Relaxed crystal structures

DyPdSi (Pnma), relaxed in r2SCAN:
{"group": "Pnma", "cell": {"a": 6.993, "b": 4.29, "c": 7.454}, "sites": [["Dy", "4c", 0.0021, 0.25, 0.204], ["Pd", "4c", 0.3087, 0.25, 0.9189], ["Si", "4c", 0.1989, 0.25, 0.5908]]}

CaDySi (Pnma), relaxed in r2SCAN:
{"group": "Pnma", "cell": {"a": 7.947, "b": 4.527, "c": 8.939}, "sites": [["Ca", "4c", -0.0293, 0.25, 0.1666], ["Dy", "4c", 0.3628, 0.25, 0.9297], ["Si", "4c", 0.2377, 0.25, 0.6206]]}

DyRhSi (Pnma), relaxed in r2SCAN:
{"group": "Pnma", "cell": {"a": 6.893, "b": 4.238, "c": 7.321}, "sites": [["Dy", "4c", 0.003, 0.25, 0.1896], ["Rh", "4c", 0.3481, 0.25, 0.931], ["Si", "4c", 0.2025, 0.25, 0.6041]]}

DyMnSi (Pnma), no spin, relaxed in r2SCAN:
{"group": "Pnma", "cell": {"a": 6.963, "b": 3.644, "c": 8.109}, "sites": [["Dy", "4c", -0.0302, 0.25, 0.1771], ["Mn", "4c", 0.3708, 0.25, 0.936], ["Si", "4c", 0.2117, 0.25, 0.6082]]}

DyBeSi (P63/mmc), relaxed in r2SCAN:
{"group": "P6_3/mmc", "cell": {"a": 3.865, "c": 8.054}, "sites": [["Dy", "2a", 0, 0, 0], ["Be", "2c", "1/3", "2/3", 0.25], ["Si", "2d", "1/3", "2/3", 0.75]]}

LaDySi (Pnma), relaxed in r2SCAN:
{"group": "Pnma", "cell": {"a": 8.035, "b": 4.479, "c": 9.287}, "sites": [["La", "4c", -0.0328, 0.25, 0.1645], ["Dy", "4c", 0.361, 0.25, 0.937], ["Si", "4c", 0.2333, 0.25, 0.6323]]}

DyAcSi (Pnma), relaxed in r2SCAN:
{"group": "Pnma", "cell": {"a": 8.301, "b": 4.564, "c": 9.385}, "sites": [["Ac", "4c", -0.0255, 0.25, 0.1666], ["Dy", "4c", 0.3611, 0.25, 0.9431], ["Si", "4c", 0.2219, 0.25, 0.6347]]}

DyMgSi (Pnma), relaxed in r2SCAN:
{"group": "Pnma", "cell": {"a": 7.137, "b": 4.204, "c": 8.543}, "sites": [["Dy", "4c", -0.0298, 0.25, 0.1731], ["Mg", "4c", 0.3572, 0.25, 0.9401], ["Si", "4c", 0.2382, 0.25, 0.6247]]}
